Relaxed point defects in TiCs2Cl6 (Fm-3m)

Each is one defect in a periodic cell, named by the atoms that it adds and removes. Nearby atoms may have rearranged, and its site needn't be the most stable one. Unless it was free, the lattice is the bulk crystal's, which may come from another functional.

S in place of one Cl atom (Cl35Cs12STi6, charge -1), loosely relaxed in r2SCAN+rVV10:
54
Lattice="10.1496 -5.0748 5.0748 10.1496 5.0748 -5.0748 5.0748 10.1496 5.0748" pbc="T T T"
Cl 10.146 5.077 -2.667
Cs 7.639 2.61 -2.606
Cs 12.647 2.565 -2.567
Cs 12.645 7.597 -2.564
Ti 0.244 0.005 0.003
S 2.399 0.001 0.003
Cl 7.791 0 0
Ti 10.14 0.002 -0.002
Cl 12.495 0.003 -0.002
Cl 17.921 0.005 -0.003
Cl 10.144 2.355 0.002
Cl 5.091 2.729 -0.009
Cl 15.195 2.731 -0.003
Cl 7.42 5.087 0.016
Cl 12.864 5.091 0.014
Ti 15.216 5.075 -0.004
Cl 17.57 5.086 0.011
Cl 15.212 7.435 -0.002
Cl 10.132 7.799 0.013
Cl 12.493 10.138 -0.011
Cl 15.222 12.822 -0.001
Cl 10.164 10.162 2.347
Cl 20.27 10.153 2.342
Cl 10.142 0.003 2.352
Cl 5.06 5.065 2.356
Cl 15.229 5.072 2.356
Cs 7.603 2.538 2.528
Cs 12.687 2.531 2.542
Cs 17.798 2.47 2.476
Cs 12.678 7.622 2.535
Cs 17.762 7.609 2.542
Cs 7.644 -2.605 2.606
Cs 12.655 -2.561 2.565
Cs 7.571 7.641 2.556
Cl 5.088 -0.006 2.73
Cl 15.194 -0.005 2.726
Cl 10.138 5.078 2.713
Cl 20.305 5.093 2.72
Cl 15.219 10.147 2.719
Cl 10.144 -2.665 5.077
Cl 12.864 0.024 5.094
Ti 15.215 0.003 5.078
Cl 15.23 2.356 5.061
Cl 10.155 2.719 5.077
Cl 7.79 5.06 5.057
Ti 10.142 5.08 5.072
Cl 12.497 5.065 5.063
Cl 17.938 5.06 5.053
Ti 20.288 5.078 5.073
Cl 10.164 7.421 5.077
Cl 20.267 7.429 5.081
Cl 15.217 7.798 5.072
Cs 12.723 2.601 7.681
Cl 15.219 5.077 7.746

S in place of one Cl atom (Cl35Cs12STi6, charge +1), relaxed in r2SCAN+rVV10:
54
Lattice="10.1496 -5.0748 5.0748 10.1496 5.0748 -5.0748 5.0748 10.1496 5.0748" pbc="T T T"
Ti 10.049 5.07 -4.766
Cl 10.334 5.08 -2.565
Cs 12.744 7.729 -2.5
Cl 7.454 5.022 -0.062
Cl 7.776 -0.004 0.003
Ti 10.127 0.011 -0.007
Cl 12.491 0.034 -0.034
Cl 10.132 2.359 -0.023
Cl 5.035 2.734 -0.013
Cl 15.228 2.732 -0.006
Ti 5.097 5.091 -0.006
Cl 12.849 5.076 -0.01
Ti 15.193 5.091 -0.009
Cl 17.548 5.083 -0.025
Cl 15.219 7.439 -0.006
Cl 10.178 7.803 -0.047
Cl 12.501 10.167 0.022
Cl 15.129 12.894 0.136
Cl 5.128 5.079 2.349
Cl 15.202 5.089 2.343
Cl 10.118 10.13 2.345
Cs 12.8 -2.295 2.428
Cl 10.148 0.019 2.35
Cs 7.788 7.353 2.434
Cl 20.332 10.122 2.382
Cs 7.573 -2.461 2.525
Cs 7.623 2.52 2.543
Cs 12.706 2.543 2.535
Cs 17.747 7.605 2.537
Cs 17.71 2.617 2.572
Cs 12.69 7.602 2.551
Cs 12.618 12.625 2.577
Cs 17.813 12.585 2.554
Cl 5.002 0.013 2.69
Cl 15.276 0.071 2.714
Cl 10.248 5.003 2.75
Cl 20.292 5.087 2.716
Cl 15.201 10.131 2.721
S 7.172 10.136 4.426
Cl 23.028 10.156 4.962
Cl 12.896 0.031 5.065
Cl 15.267 2.372 5.131
Cl 10.18 2.692 5.106
Cl 7.835 5.04 5.081
Ti 10.191 5.032 5.109
Cl 17.946 5.089 5.095
Ti 20.296 5.09 5.07
Cl 10.151 7.399 5.075
Cl 20.326 7.443 5.055
Cl 15.23 7.798 5.116
Cl 10.071 -2.755 5.179
Cl 12.551 5.069 5.156
Cs 12.687 2.474 7.614
Cl 15.923 5.047 7.992

S in place of one Cl atom (Cl35Cs12STi6, charge +3), loosely relaxed in r2SCAN+rVV10:
54
Lattice="10.1496 -5.0748 5.0748 10.1496 5.0748 -5.0748 5.0748 10.1496 5.0748" pbc="T T T"
Cl 10.248 5.068 -2.815
Cs 12.619 7.746 -2.48
Cs 12.61 2.46 -2.441
Cl 7.85 -0.02 0.022
Ti 10.198 -0.011 0.011
Cl 12.547 -0.005 0.006
Cl 10.165 2.349 0.015
Cl 4.997 2.719 -0.033
Cl 15.245 2.831 -0.041
Cl 7.383 5.051 -0.043
Cl 12.962 5.085 0.02
Cl 17.48 5.083 -0.012
Cl 15.236 7.329 -0.035
Cl 10.141 7.822 0.011
Cl 12.458 10.182 0.026
Cl 15.336 12.967 0.006
S 4.602 -0.103 0.117
Ti 15.222 5.084 0.461
Cl 4.821 0.058 2.159
Cl 5.069 5.055 2.322
Cl 20.334 10.211 2.251
Cl 10.167 -0.004 2.368
Cs 7.592 2.552 2.444
Cs 7.533 7.556 2.38
Cl 10.054 10.177 2.35
Cs 7.668 -2.493 2.498
Cs 12.677 2.462 2.494
Cs 12.646 7.717 2.541
Cs 17.793 2.513 2.621
Cs 17.761 7.664 2.606
Cs 12.654 12.616 2.599
Cl 15.209 0.014 2.701
Cl 15.212 5.082 2.654
Cl 20.24 5.09 2.693
Cl 15.243 10.139 2.727
Cl 10.174 5.123 2.828
Ti 15.176 0.045 5.04
Cl 15.156 2.374 5.05
Ti 20.252 5.104 5.022
Cl 9.793 7.998 5.022
Cl 10.206 -2.832 5.081
Cl 12.834 -0.002 5.055
Cl 10.146 2.425 5.075
Ti 10.167 4.617 5.075
Cl 7.906 5.074 5.07
Cl 12.425 5.091 5.076
Cl 17.908 5.094 5.056
Cl 20.288 7.443 5.056
Cl 15.24 7.784 5.078
Cl 22.78 10.127 5.096
Ti 24.981 10.136 5.086
Cs 12.719 2.444 7.639
Cs 17.751 7.653 7.566
Cl 15.275 5.069 7.903

S in place of one Cl atom (Cl35Cs12STi6, atomic moments summing to 0.6 μB), loosely relaxed in r2SCAN+rVV10:
54
Lattice="10.1496 -5.0748 5.0748 10.1496 5.0748 -5.0748 5.0748 10.1496 5.0748" pbc="T T T"
Ti 10.16 5.086 -4.997
Cl 10.309 5.086 -2.686
Cs 12.695 7.679 -2.556
Cl 7.797 0.003 0.002
Cl 10.148 2.364 -0.023
Cl 5.093 2.731 -0.012
Cl 15.215 2.735 -0.025
Ti 5.107 5.079 -0.004
Cl 7.46 5.063 -0.022
Cl 12.86 5.089 -0.02
Ti 15.207 5.088 -0.029
Cl 17.56 5.087 -0.032
Cl 15.218 7.441 -0.024
Cl 10.141 7.787 -0.009
Cl 12.495 10.133 0.012
Cl 15.15 12.852 0.056
Cl 10.16 0.025 2.343
Cl 5.116 5.064 2.35
Cl 15.217 5.081 2.331
Cl 10.134 10.141 2.36
Cl 20.328 10.129 2.371
Cs 12.705 -2.447 2.527
Cs 7.632 2.531 2.533
Cs 12.713 2.539 2.537
Cs 17.755 2.546 2.516
Cs 7.653 7.521 2.55
Cs 12.69 7.607 2.547
Cs 17.762 7.599 2.538
Cs 17.781 12.633 2.513
Cs 12.679 12.69 2.521
Cs 7.658 -2.557 2.558
Cl 5.047 0.01 2.683
Cl 15.253 0.024 2.718
Cl 10.199 5.043 2.741
Cl 20.299 5.086 2.724
Cl 15.214 10.144 2.714
S 7.429 10.157 4.999
Cl 10.066 -2.686 5.116
Cl 12.905 0.027 5.079
Cl 15.272 2.355 5.093
Cl 10.197 2.698 5.093
Cl 7.832 5.042 5.08
Ti 10.189 5.044 5.1
Cl 12.547 5.054 5.108
Cl 17.938 5.063 5.081
Ti 20.286 5.07 5.08
Cl 10.184 7.398 5.092
Cl 20.298 7.425 5.081
Cl 15.232 7.805 5.086
Ti 15.221 10.163 5.059
Cl 17.579 10.165 5.057
Cl 22.991 10.155 5.051
Cs 12.75 2.549 7.649
Cl 15.474 5.069 7.868

S in place of one Cl atom (Cl35Cs12STi6, charge +2, atomic moments summing to 0.7 μB), relaxed in r2SCAN+rVV10:
54
Lattice="10.1496 -5.0748 5.0748 10.1496 5.0748 -5.0748 5.0748 10.1496 5.0748" pbc="T T T"
Cl 10.22 5.122 -2.593
Cs 12.834 2.449 -2.427
Cs 12.81 7.729 -2.409
Cl 7.851 0.023 0.032
Ti 10.207 0.044 0.022
Cl 12.566 0.033 0.003
Cl 10.208 2.379 0.029
Cl 5.069 2.686 0.043
Ti 5.132 5.036 0.035
Cl 7.488 4.965 -0.045
Cl 12.894 5.085 0.028
Cl 17.598 5.092 0.032
Cl 10.254 7.787 -0.021
Ti 10.193 10.141 0.046
Cl 15.34 13.036 0.037
Cl 17.744 -0.021 0.058
Cl 15.284 2.752 0.051
Ti 15.239 5.122 0.055
Cl 15.278 7.461 0.055
Cl 12.548 10.179 0.073
Ti 19.906 0.075 0.33
Cs 12.872 -2.323 2.426
Cl 10.216 -0.003 2.372
Cl 5.184 5.059 2.389
Cl 15.222 5.12 2.4
Cs 7.934 7.252 2.387
Cl 10.141 10.098 2.4
Cl 20.425 10.118 2.408
Cs 7.487 -2.33 2.501
Cs 7.688 2.511 2.593
Cs 12.775 2.523 2.576
Cs 12.752 7.623 2.582
Cs 17.8 7.613 2.573
Cs 17.682 2.691 2.678
Cl 15.276 10.191 2.739
Cs 12.642 12.553 2.662
Cl 15.318 0.039 2.754
Cl 5.04 0.063 2.754
Cl 10.332 4.969 2.787
Cl 20.296 5.049 2.765
Cl 10.136 -2.803 5.054
Cl 12.927 -0.038 5.089
Cl 10.22 2.686 5.135
Cl 7.891 5.045 5.125
Ti 10.23 5.021 5.136
Cl 12.614 5.083 5.128
Cl 10.181 7.39 5.081
Cl 20.375 7.419 5.087
Cl 15.281 7.826 5.07
Cl 15.292 2.318 5.182
Cl 17.984 5.081 5.185
Cl 14.954 5.269 7.052
Cs 12.658 2.381 7.58
S 16.265 4.88 8.465
